Relaxed structures from a DFT study of Pt(MeCp)Me3 adsorbed on TiN(111), with a full layer of O in the places of the next N, and H on one O in three

They can include metastable forms and reference structures, such as a clean host or a free molecule. Learned potentials proposed many of the starting structures, and made any amorphous part.

A slab (C9H20N36O24PtTi48), relaxed in r2SCAN+rVV10 with the first 48 atoms held:
138
Lattice="10.3475 0 0 -5.1737 8.9612 0 0 0 31" pbc="T T F"
O 1.725 0 5
O 6.898 0 5
O -0.862 1.494 5
O 4.311 1.494 5
O 1.725 2.987 5
O 6.898 2.987 5
O -0.862 4.481 5
O 4.311 4.481 5
O -3.449 5.974 5
O 1.725 5.974 5
O -0.862 7.468 5
O 4.311 7.468 5
Ti 3.449 0 5.95
Ti 8.623 0 5.95
Ti 0.862 1.494 5.95
Ti 6.036 1.494 5.95
Ti -1.725 2.987 5.95
Ti 3.449 2.987 5.95
Ti 0.862 4.481 5.95
Ti 6.036 4.481 5.95
Ti -1.725 5.974 5.95
Ti 3.449 5.974 5.95
Ti -4.311 7.468 5.95
Ti 0.862 7.468 5.95
N 0 0 7.17
N 5.174 0 7.17
N 2.587 1.494 7.17
N 7.761 1.494 7.17
N 0 2.987 7.17
N 5.174 2.987 7.17
N -2.587 4.481 7.17
N 2.587 4.481 7.17
N 0 5.974 7.17
N 5.174 5.974 7.17
N -2.587 7.468 7.17
N 2.587 7.468 7.17
Ti 1.725 0 8.389
Ti 6.898 0 8.389
Ti -0.862 1.494 8.389
Ti 4.311 1.494 8.389
Ti 1.725 2.987 8.389
Ti 6.898 2.987 8.389
Ti -0.862 4.481 8.389
Ti 4.311 4.481 8.389
Ti -3.449 5.974 8.389
Ti 1.725 5.974 8.389
Ti -0.862 7.468 8.389
Ti 4.311 7.468 8.389
N 0.861 1.498 9.616
N 6.035 1.498 9.616
N -1.721 2.987 9.616
N 3.454 2.988 9.616
N 0.86 4.477 9.614
N 6.034 4.477 9.613
N -1.726 5.978 9.616
N 3.447 5.978 9.616
N -4.307 7.468 9.616
N 0.867 7.468 9.616
N -1.726 8.958 9.613
N 3.447 8.958 9.614
Ti 0.001 -0.001 10.839
Ti 5.175 -0.001 10.839
Ti 2.586 1.494 10.838
Ti 7.759 1.492 10.839
Ti 2.586 4.479 10.839
Ti 7.76 4.479 10.838
Ti 0 5.975 10.839
Ti 5.173 5.973 10.839
Ti 0 2.989 10.855
Ti 5.175 2.989 10.857
Ti -2.585 7.471 10.854
Ti 2.588 7.468 10.856
N -0.858 1.501 12.069
N 4.318 1.502 12.066
N 1.713 2.987 12.07
N 6.884 2.987 12.07
N -0.856 4.47 12.069
N 4.319 4.469 12.069
N -3.445 5.981 12.069
N 1.729 5.982 12.069
N -0.873 7.466 12.067
N 4.299 7.468 12.069
N -3.445 8.95 12.067
N 1.731 8.951 12.072
Ti 3.487 0.064 13.241
Ti 8.543 2.988 13.248
Ti 3.49 5.905 13.247
Ti 8.664 0.07 13.258
Ti 0.904 1.425 13.251
Ti 6.073 1.431 13.257
Ti 3.378 2.987 13.251
Ti 6.073 4.545 13.264
Ti 0.902 4.55 13.257
Ti -1.684 5.905 13.251
Ti 0.782 7.469 13.253
Ti 5.956 7.468 13.252
O 2.588 1.488 14.267
O 7.761 1.489 14.27
O -2.586 4.48 14.265
O 2.583 4.475 14.273
O -0.001 5.971 14.272
O 5.173 5.974 14.264
O -0.005 8.959 14.273
O 5.174 8.959 14.274
O -0.007 2.985 14.385
O 5.171 2.986 14.396
O -2.587 7.467 14.386
O 2.588 7.46 14.387
H -0.036 2.981 15.347
H 2.607 7.432 15.349
H -2.582 7.469 15.35
H 5.172 2.989 15.371
H 4.016 0.947 16.084
H 2.053 3.068 16.388
H 3.825 4.569 16.409
H 7.096 2.458 16.452
H 7.114 4.191 16.828
H 5.333 5.363 16.895
H 1.088 1.734 17.027
C 4.03 1.153 17.142
C 6.966 3.196 17.247
C 1.813 2.511 17.295
C 4.491 4.77 17.252
H 5.875 0.096 17.837
C 3.034 1.877 17.871
H 7.715 3.018 18.021
H 1.347 3.187 18.013
H 3.948 5.339 18.009
C 4.997 0.673 18.082
Pt 5.092 2.984 18.098
H 6.405 5.07 19.093
C 3.404 1.86 19.243
C 4.618 1.106 19.374
C 5.885 4.226 19.545
H 2.848 2.318 20.047
H 6.588 3.657 20.154
H 5.074 4.6 20.172
H 5.147 0.909 20.294

A slab (C9H20N36O24PtTi48), relaxed in r2SCAN+rVV10 with the first 48 atoms held:
138
Lattice="10.3475 0 0 -5.1737 8.9612 0 0 0 31" pbc="T T F"
O 1.725 0 5
O 6.898 0 5
O -0.862 1.494 5
O 4.311 1.494 5
O 1.725 2.987 5
O 6.898 2.987 5
O -0.862 4.481 5
O 4.311 4.481 5
O -3.449 5.974 5
O 1.725 5.974 5
O -0.862 7.468 5
O 4.311 7.468 5
Ti 3.449 0 5.95
Ti 8.623 0 5.95
Ti 0.862 1.494 5.95
Ti 6.036 1.494 5.95
Ti -1.725 2.987 5.95
Ti 3.449 2.987 5.95
Ti 0.862 4.481 5.95
Ti 6.036 4.481 5.95
Ti -1.725 5.974 5.95
Ti 3.449 5.974 5.95
Ti -4.311 7.468 5.95
Ti 0.862 7.468 5.95
N 0 0 7.17
N 5.174 0 7.17
N 2.587 1.494 7.17
N 7.761 1.494 7.17
N 0 2.987 7.17
N 5.174 2.987 7.17
N -2.587 4.481 7.17
N 2.587 4.481 7.17
N 0 5.974 7.17
N 5.174 5.974 7.17
N -2.587 7.468 7.17
N 2.587 7.468 7.17
Ti 1.725 0 8.389
Ti 6.898 0 8.389
Ti -0.862 1.494 8.389
Ti 4.311 1.494 8.389
Ti 1.725 2.987 8.389
Ti 6.898 2.987 8.389
Ti -0.862 4.481 8.389
Ti 4.311 4.481 8.389
Ti -3.449 5.974 8.389
Ti 1.725 5.974 8.389
Ti -0.862 7.468 8.389
Ti 4.311 7.468 8.389
N 0.86 1.497 9.616
N 6.034 1.498 9.616
N -1.72 2.987 9.616
N 3.453 2.988 9.616
N 0.86 4.477 9.613
N 6.033 4.477 9.613
N -1.726 5.979 9.616
N 3.447 5.978 9.616
N -4.308 7.469 9.616
N 0.867 7.469 9.616
N -1.726 8.958 9.614
N 3.447 8.958 9.614
Ti 5.173 0 10.839
Ti 10.346 -0.001 10.84
Ti 2.586 1.494 10.839
Ti 7.761 1.492 10.84
Ti 2.586 4.479 10.838
Ti 7.759 4.481 10.837
Ti 0 5.973 10.839
Ti 5.173 5.973 10.838
Ti 0.002 2.989 10.856
Ti 5.175 2.989 10.855
Ti -2.587 7.47 10.855
Ti 2.588 7.47 10.857
N -0.859 1.5 12.07
N 4.316 1.503 12.068
N 1.711 2.987 12.07
N 6.884 2.988 12.068
N -0.856 4.469 12.069
N 4.317 4.47 12.069
N -3.444 5.982 12.066
N 1.727 5.983 12.068
N -0.873 7.469 12.071
N 4.298 7.47 12.068
N -3.442 8.951 12.069
N 1.731 8.95 12.071
Ti 8.543 2.988 13.248
Ti -1.685 5.905 13.249
Ti 3.483 5.916 13.242
Ti 5.958 7.467 13.244
Ti 3.49 0.071 13.257
Ti 8.658 0.065 13.267
Ti 0.901 1.423 13.251
Ti 6.075 1.426 13.251
Ti 3.369 2.988 13.251
Ti 0.905 4.55 13.258
Ti 6.077 4.552 13.257
Ti 0.789 7.471 13.258
O 5.17 0.002 14.269
O 2.585 1.49 14.272
O 7.757 1.496 14.265
O 2.586 4.479 14.274
O 7.757 4.479 14.272
O -0.004 5.966 14.266
O 5.171 5.97 14.268
O 5.174 8.954 14.275
O -0.004 2.983 14.386
O 5.171 2.988 14.389
O -2.584 7.466 14.382
O 2.586 7.461 14.395
H -0.024 2.968 15.348
H -2.573 7.463 15.346
H 5.175 2.977 15.352
H 2.583 7.441 15.369
H 3.889 5.295 16.146
H 5.711 7.541 16.409
H 0.741 6.602 16.468
H 3.918 8.957 16.48
H 7.476 0.649 16.814
H 0.604 8.34 16.793
H -3.587 6.285 17.077
C 3.862 5.517 17.201
C 0.811 7.368 17.242
C 8.339 0.153 17.259
C 5.986 7.018 17.328
H 2.087 4.359 17.919
C 4.807 6.319 17.915
H 8.761 0.8 18.031
H 0.062 7.163 18.01
H -3.941 7.738 18.032
Pt 2.681 7.3 18.12
C 2.925 4.999 18.151
H 6.387 0.336 19.072
C 4.437 6.309 19.288
C 3.273 5.483 19.433
C 1.784 8.498 19.542
H 4.962 6.817 20.082
H 1.113 7.886 20.148
H 2.557 8.933 20.177
H 2.755 5.272 20.356

A slab (C9H20N36O24PtTi48), relaxed in r2SCAN+rVV10 with the first 48 atoms held:
138
Lattice="10.3475 0 0 -5.1737 8.9612 0 0 0 31" pbc="T T F"
O 1.725 0 5
O 6.898 0 5
O -0.862 1.494 5
O 4.311 1.494 5
O 1.725 2.987 5
O 6.898 2.987 5
O -0.862 4.481 5
O 4.311 4.481 5
O -3.449 5.974 5
O 1.725 5.974 5
O -0.862 7.468 5
O 4.311 7.468 5
Ti 3.449 0 5.95
Ti 8.623 0 5.95
Ti 0.862 1.494 5.95
Ti 6.036 1.494 5.95
Ti -1.725 2.987 5.95
Ti 3.449 2.987 5.95
Ti 0.862 4.481 5.95
Ti 6.036 4.481 5.95
Ti -1.725 5.974 5.95
Ti 3.449 5.974 5.95
Ti -4.311 7.468 5.95
Ti 0.862 7.468 5.95
N 0 0 7.17
N 5.174 0 7.17
N 2.587 1.494 7.17
N 7.761 1.494 7.17
N 0 2.987 7.17
N 5.174 2.987 7.17
N -2.587 4.481 7.17
N 2.587 4.481 7.17
N 0 5.974 7.17
N 5.174 5.974 7.17
N -2.587 7.468 7.17
N 2.587 7.468 7.17
Ti 1.725 0 8.389
Ti 6.898 0 8.389
Ti -0.862 1.494 8.389
Ti 4.311 1.494 8.389
Ti 1.725 2.987 8.389
Ti 6.898 2.987 8.389
Ti -0.862 4.481 8.389
Ti 4.311 4.481 8.389
Ti -3.449 5.974 8.389
Ti 1.725 5.974 8.389
Ti -0.862 7.468 8.389
Ti 4.311 7.468 8.389
N 0.861 1.497 9.616
N 6.035 1.498 9.616
N -1.72 2.988 9.616
N 3.454 2.987 9.616
N 0.861 4.477 9.613
N 6.034 4.477 9.614
N -1.726 5.978 9.616
N 3.448 5.978 9.616
N -4.307 7.468 9.616
N 0.867 7.469 9.616
N -1.727 8.957 9.613
N 3.447 8.958 9.614
Ti 0.001 -0.001 10.839
Ti 5.173 0 10.839
Ti 2.586 1.492 10.838
Ti 7.76 1.493 10.839
Ti 2.586 4.48 10.838
Ti 7.76 4.48 10.839
Ti 0.001 5.973 10.837
Ti 5.174 5.973 10.839
Ti 0.001 2.989 10.855
Ti 5.175 2.989 10.857
Ti -2.586 7.47 10.856
Ti 2.589 7.469 10.855
N -0.856 1.502 12.068
N 4.318 1.5 12.068
N 1.713 2.986 12.069
N 6.886 2.987 12.071
N -0.854 4.469 12.068
N 4.32 4.471 12.068
N -3.446 5.98 12.07
N 1.729 5.983 12.066
N -0.876 7.467 12.069
N 4.299 7.469 12.069
N -3.442 8.949 12.071
N 1.731 8.952 12.07
Ti 3.382 2.986 13.242
Ti -1.683 5.905 13.248
Ti 3.487 5.907 13.244
Ti 0.783 7.468 13.248
Ti 3.488 0.071 13.258
Ti 8.664 0.071 13.257
Ti 0.903 1.424 13.252
Ti 6.075 1.432 13.258
Ti 8.545 2.987 13.25
Ti 6.074 4.544 13.265
Ti 0.904 4.551 13.257
Ti 5.955 7.467 13.251
O 2.586 1.492 14.275
O 7.764 1.492 14.269
O -2.583 4.479 14.264
O 2.585 4.477 14.267
O 0 5.971 14.271
O 5.168 5.971 14.275
O -0.005 8.953 14.265
O 5.172 8.958 14.272
O 0.002 2.985 14.39
O 5.17 2.983 14.394
O -2.589 7.461 14.386
O 2.584 7.47 14.382
H -2.593 7.433 15.348
H 2.579 7.478 15.345
H -0.01 2.983 15.353
H 5.158 2.971 15.368
H 2.64 3.046 16.144
H 3.715 5.742 16.394
H 5.3 0.934 16.471
H 5.824 4.857 16.469
H 6.894 1.647 16.789
H 7.176 3.752 16.785
H 2.101 6.033 17.057
C 5.942 1.365 17.241
C 2.849 3.136 17.198
C 6.331 4.271 17.24
C 3.122 5.724 17.311
H 2.701 1.026 17.927
C 3.09 4.356 17.904
H 6.125 0.612 18.012
H 6.707 4.95 18.009
H 3.536 6.447 18.013
Pt 4.983 2.974 18.113
C 2.853 2.071 18.154
H 7.446 2.662 19.058
C 3.264 4.035 19.279
C 3.109 2.617 19.433
C 6.471 2.775 19.531
H 6.265 1.893 20.14
H 3.453 4.746 20.069
H 6.479 3.664 20.163
H 3.178 2.068 20.359

A slab (C9H20N36O24PtTi48), relaxed in r2SCAN+rVV10 with the first 48 atoms held:
138
Lattice="10.3475 0 0 -5.1737 8.9612 0 0 0 31" pbc="T T F"
O 1.725 0 5
O 6.898 0 5
O -0.862 1.494 5
O 4.311 1.494 5
O 1.725 2.987 5
O 6.898 2.987 5
O -0.862 4.481 5
O 4.311 4.481 5
O -3.449 5.974 5
O 1.725 5.974 5
O -0.862 7.468 5
O 4.311 7.468 5
Ti 3.449 0 5.95
Ti 8.623 0 5.95
Ti 0.862 1.494 5.95
Ti 6.036 1.494 5.95
Ti -1.725 2.987 5.95
Ti 3.449 2.987 5.95
Ti 0.862 4.481 5.95
Ti 6.036 4.481 5.95
Ti -1.725 5.974 5.95
Ti 3.449 5.974 5.95
Ti -4.311 7.468 5.95
Ti 0.862 7.468 5.95
N 0 0 7.17
N 5.174 0 7.17
N 2.587 1.494 7.17
N 7.761 1.494 7.17
N 0 2.987 7.17
N 5.174 2.987 7.17
N -2.587 4.481 7.17
N 2.587 4.481 7.17
N 0 5.974 7.17
N 5.174 5.974 7.17
N -2.587 7.468 7.17
N 2.587 7.468 7.17
Ti 1.725 0 8.389
Ti 6.898 0 8.389
Ti -0.862 1.494 8.389
Ti 4.311 1.494 8.389
Ti 1.725 2.987 8.389
Ti 6.898 2.987 8.389
Ti -0.862 4.481 8.389
Ti 4.311 4.481 8.389
Ti -3.449 5.974 8.389
Ti 1.725 5.974 8.389
Ti -0.862 7.468 8.389
Ti 4.311 7.468 8.389
N 0.861 1.498 9.616
N 6.035 1.498 9.616
N -1.72 2.987 9.616
N 3.453 2.988 9.616
N 0.86 4.477 9.614
N 6.034 4.477 9.613
N -1.726 5.978 9.616
N 3.447 5.978 9.616
N -4.307 7.469 9.616
N 0.867 7.468 9.616
N -1.727 8.958 9.614
N 3.447 8.958 9.613
Ti -0.001 0 10.84
Ti 5.174 0 10.839
Ti 2.586 1.493 10.839
Ti 7.76 1.492 10.839
Ti -2.587 4.48 10.838
Ti 2.586 4.48 10.839
Ti 0 5.973 10.839
Ti 5.175 5.973 10.837
Ti 0.001 2.989 10.857
Ti 5.175 2.989 10.854
Ti -2.585 7.469 10.855
Ti 2.588 7.47 10.856
N -0.856 1.5 12.068
N 4.318 1.502 12.068
N 1.712 2.987 12.071
N 6.886 2.987 12.069
N -0.854 4.471 12.068
N 4.32 4.469 12.068
N -3.445 5.983 12.067
N 1.728 5.981 12.07
N -0.875 7.469 12.069
N 4.298 7.468 12.069
N 1.732 8.95 12.07
N -3.443 8.952 12.071
Ti 3.371 2.987 13.25
Ti 8.556 2.987 13.242
Ti -1.687 5.906 13.244
Ti 3.491 5.905 13.248
Ti 5.957 7.468 13.249
Ti 3.491 0.071 13.257
Ti 8.662 0.072 13.259
Ti 0.901 1.432 13.258
Ti 6.077 1.424 13.251
Ti 0.901 4.544 13.265
Ti 6.078 4.552 13.257
Ti 0.782 7.467 13.251
O 2.591 1.492 14.268
O 7.759 1.492 14.274
O 2.591 4.479 14.264
O 7.759 4.476 14.268
O -0.006 5.972 14.274
O 5.174 5.97 14.272
O -0.002 8.958 14.272
O 5.169 8.954 14.267
O -0.003 2.984 14.395
O 5.175 2.985 14.389
O -2.59 7.47 14.383
O 2.584 7.461 14.386
H 2.579 7.431 15.348
H -2.596 7.477 15.346
H -0.015 2.977 15.369
H 5.163 2.98 15.352
H 7.844 3.015 16.14
H -1.486 5.744 16.42
H 0.238 0.978 16.473
H 0.619 4.912 16.455
H 1.801 1.758 16.785
H 2.014 3.873 16.8
H -3.127 5.971 17.035
C 0.863 1.438 17.241
C 8.052 3.107 17.194
C 1.142 4.358 17.239
C -2.104 5.7 17.319
H 7.976 0.989 17.912
C -2.095 4.33 17.907
H 1.077 0.697 18.014
H 1.476 5.062 18.005
H -1.737 6.437 18.035
C 8.091 2.037 18.144
Pt -0.159 3.012 18.11
H 2.314 2.797 19.059
C -1.912 4.008 19.279
C 8.327 2.584 19.426
C 1.335 2.871 19.53
H 1.162 1.982 20.139
H -1.747 4.72 20.073
H 1.306 3.76 20.162
H 8.414 2.032 20.349

A slab (C9H20N36O24PtTi48), relaxed in rev-vdW-DF2 with the first 48 atoms held:
138
Lattice="10.362 0 0 -5.181 8.9737 0 0 0 31.0434" pbc="T T F"
O 1.727 0 5.007
O 6.908 0 5.007
O -0.863 1.496 5.007
O 4.317 1.496 5.007
O 1.727 2.991 5.007
O 6.908 2.991 5.007
O -0.863 4.487 5.007
O 4.317 4.487 5.007
O -3.454 5.982 5.007
O 1.727 5.982 5.007
O -0.863 7.479 5.007
O 4.317 7.479 5.007
Ti 3.454 0 5.958
Ti 8.635 0 5.958
Ti 0.863 1.496 5.958
Ti 6.045 1.496 5.958
Ti -1.727 2.991 5.958
Ti 3.454 2.991 5.958
Ti 0.863 4.487 5.958
Ti 6.045 4.487 5.958
Ti -1.727 5.982 5.958
Ti 3.454 5.982 5.958
Ti -4.317 7.479 5.958
Ti 0.863 7.479 5.958
N 0 0 7.18
N 5.181 0 7.18
N 2.591 1.496 7.18
N 7.772 1.496 7.18
N 0 2.991 7.18
N 5.181 2.991 7.18
N -2.591 4.487 7.18
N 2.591 4.487 7.18
N 0 5.982 7.18
N 5.181 5.982 7.18
N -2.591 7.479 7.18
N 2.591 7.479 7.18
Ti 1.727 0 8.401
Ti 6.908 0 8.401
Ti -0.863 1.496 8.401
Ti 4.317 1.496 8.401
Ti 1.727 2.991 8.401
Ti 6.908 2.991 8.401
Ti -0.863 4.487 8.401
Ti 4.317 4.487 8.401
Ti -3.454 5.982 8.401
Ti 1.727 5.982 8.401
Ti -0.863 7.479 8.401
Ti 4.317 7.479 8.401
N 0.862 1.5 9.629
N 6.043 1.5 9.629
N -1.723 2.992 9.629
N 3.458 2.993 9.629
N 0.861 4.484 9.628
N 6.042 4.484 9.627
N -1.728 5.987 9.629
N 3.452 5.987 9.629
N -4.313 7.479 9.629
N 0.868 7.479 9.629
N -1.728 8.971 9.627
N 3.452 8.97 9.628
Ti 0.001 0 10.853
Ti 5.182 0 10.853
Ti 2.589 1.497 10.853
Ti 7.77 1.495 10.854
Ti 0 2.993 10.871
Ti 5.183 2.994 10.871
Ti -2.591 4.487 10.852
Ti 2.59 4.486 10.854
Ti 0 5.984 10.854
Ti 5.18 5.982 10.853
Ti -2.588 7.482 10.869
Ti 2.592 7.479 10.871
N -0.859 1.504 12.083
N 4.324 1.505 12.08
N 1.715 2.992 12.085
N 6.894 2.992 12.084
N -0.857 4.477 12.083
N 4.325 4.476 12.083
N -3.45 5.99 12.083
N 1.732 5.991 12.084
N -0.875 7.477 12.082
N 4.305 7.479 12.084
N -3.45 8.963 12.081
N 1.733 8.964 12.086
Ti 3.492 0.065 13.258
Ti 8.675 0.07 13.275
Ti 0.905 1.428 13.268
Ti 6.081 1.434 13.273
Ti 3.383 2.992 13.268
Ti 8.556 2.992 13.264
Ti 0.904 4.557 13.275
Ti 6.081 4.551 13.279
Ti -1.687 5.914 13.268
Ti 3.494 5.914 13.264
Ti 0.783 7.48 13.271
Ti 5.965 7.479 13.269
O 2.591 1.492 14.294
O 7.771 1.492 14.297
O -2.59 4.487 14.29
O 2.588 4.482 14.301
O -0.002 5.98 14.299
O 5.181 5.983 14.29
O -0.005 8.973 14.299
O 5.181 8.972 14.3
O -0.008 2.989 14.41
O 5.179 2.99 14.421
O -2.591 7.478 14.411
O 2.592 7.472 14.412
H -0.038 2.985 15.383
H 5.182 2.988 15.407
H 2.609 7.446 15.385
H -2.586 7.479 15.385
H 3.991 0.994 16.121
H 7.182 2.484 16.503
H 2.038 3.091 16.534
H 3.858 4.593 16.49
H 7.194 4.227 16.899
H 5.388 5.39 16.953
C 4.053 1.179 17.188
H 1.081 1.767 17.242
C 7.049 3.219 17.31
C 4.545 4.793 17.326
C 1.839 2.538 17.465
H 5.929 0.093 17.779
C 3.085 1.89 17.979
C 5.058 0.671 18.078
H 7.801 3.035 18.092
H 4.014 5.363 18.103
Pt 5.161 2.99 18.157
H 1.417 3.232 18.205
H 6.475 5.086 19.177
C 3.51 1.831 19.338
C 4.731 1.07 19.402
C 5.952 4.232 19.624
H 2.986 2.272 20.183
H 6.659 3.653 20.234
H 5.297 0.84 20.3
H 5.131 4.599 20.256

A slab (C9H20N36O24PtTi48), relaxed in vdW-DF2 with the first 48 atoms held:
138
Lattice="10.6041 0 0 -5.3021 9.1834 0 0 0 31.7688" pbc="T T F"
O 1.768 0 5.124
O 7.069 0 5.124
O -0.883 1.531 5.124
O 4.418 1.531 5.124
O 1.768 3.061 5.124
O 7.069 3.061 5.124
O -0.883 4.592 5.124
O 4.418 4.592 5.124
O -3.535 6.122 5.124
O 1.768 6.122 5.124
O -0.883 7.653 5.124
O 4.418 7.653 5.124
Ti 3.534 0 6.098
Ti 8.837 0 6.098
Ti 0.883 1.531 6.098
Ti 6.186 1.531 6.098
Ti -1.768 3.061 6.098
Ti 3.534 3.061 6.098
Ti 0.883 4.592 6.098
Ti 6.186 4.592 6.098
Ti -1.768 6.122 6.098
Ti 3.534 6.122 6.098
Ti -4.418 7.653 6.098
Ti 0.883 7.653 6.098
N 0 0 7.348
N 5.302 0 7.348
N 2.651 1.531 7.348
N 7.953 1.531 7.348
N 0 3.061 7.348
N 5.302 3.061 7.348
N -2.651 4.592 7.348
N 2.651 4.592 7.348
N 0 6.122 7.348
N 5.302 6.122 7.348
N -2.651 7.653 7.348
N 2.651 7.653 7.348
Ti 1.768 0 8.597
Ti 7.069 0 8.597
Ti -0.883 1.531 8.597
Ti 4.418 1.531 8.597
Ti 1.768 3.061 8.597
Ti 7.069 3.061 8.597
Ti -0.883 4.592 8.597
Ti 4.418 4.592 8.597
Ti -3.535 6.122 8.597
Ti 1.768 6.122 8.597
Ti -0.883 7.653 8.597
Ti 4.418 7.653 8.597
N 0.881 1.536 9.852
N 6.184 1.536 9.852
N -1.763 3.062 9.852
N 3.54 3.063 9.852
N 0.881 4.588 9.851
N 6.184 4.588 9.85
N -1.769 6.127 9.852
N 3.533 6.127 9.853
N -4.413 7.654 9.852
N 0.889 7.654 9.853
N -1.769 9.18 9.85
N 3.532 9.179 9.851
Ti 0.001 0 11.098
Ti 2.649 1.532 11.096
Ti 7.952 1.53 11.098
Ti 0.001 3.064 11.131
Ti 5.304 3.064 11.131
Ti -2.651 4.591 11.098
Ti 2.651 4.59 11.098
Ti -0.001 6.123 11.1
Ti 5.301 6.122 11.098
Ti -2.648 7.657 11.129
Ti 2.653 7.654 11.131
Ti 0.002 9.182 11.097
N -0.88 1.537 12.365
N 4.423 1.538 12.36
N 1.756 3.062 12.366
N 7.058 3.062 12.365
N -0.878 4.583 12.366
N 4.424 4.583 12.364
N -3.53 6.129 12.365
N 1.771 6.129 12.367
N -0.893 7.651 12.365
N 4.408 7.654 12.366
N -3.531 9.174 12.363
N 1.773 9.174 12.367
Ti 3.58 0.076 13.57
Ti 8.884 0.082 13.588
Ti 0.933 1.452 13.58
Ti 6.23 1.456 13.582
Ti 3.449 3.063 13.577
Ti 8.745 3.063 13.577
Ti 0.931 4.673 13.589
Ti 6.23 4.668 13.59
Ti -1.721 6.043 13.583
Ti 3.581 6.043 13.578
Ti 0.79 7.657 13.584
Ti 6.093 7.654 13.582
O 0 0 14.608
O 5.298 0.001 14.609
O 2.652 1.528 14.602
O 7.952 1.527 14.605
O 2.651 4.587 14.611
O 7.952 4.592 14.604
O -0.001 6.12 14.609
O 5.302 6.122 14.601
O -0.006 3.058 14.724
O 5.301 3.058 14.726
O 2.652 7.649 14.726
O -2.651 7.654 14.726
H 5.304 3.049 15.704
H -0.026 3.051 15.695
H 2.664 7.633 15.697
H -2.648 7.66 15.697
H 4.01 1.031 16.555
H 7.336 2.388 16.932
H 2.136 3.245 16.92
H 4.083 4.753 16.939
H 7.472 4.128 17.288
H 5.678 5.445 17.324
C 4.054 1.211 17.615
H 1.11 1.97 17.59
C 7.275 3.145 17.714
C 4.809 4.931 17.734
C 1.897 2.695 17.833
H 0.522 9.178 18.261
C 3.107 1.978 18.378
C 4.999 0.635 18.532
H 8.004 2.925 18.496
H 4.356 5.54 18.518
Pt 5.338 3.06 18.591
H 1.494 3.397 18.566
C 3.492 1.895 19.75
H 6.789 5.061 19.691
C 4.659 1.056 19.847
C 6.212 4.244 20.122
H 2.973 2.357 20.576
H 6.863 3.604 20.717
H 5.409 4.643 20.742
H 5.174 0.787 20.755
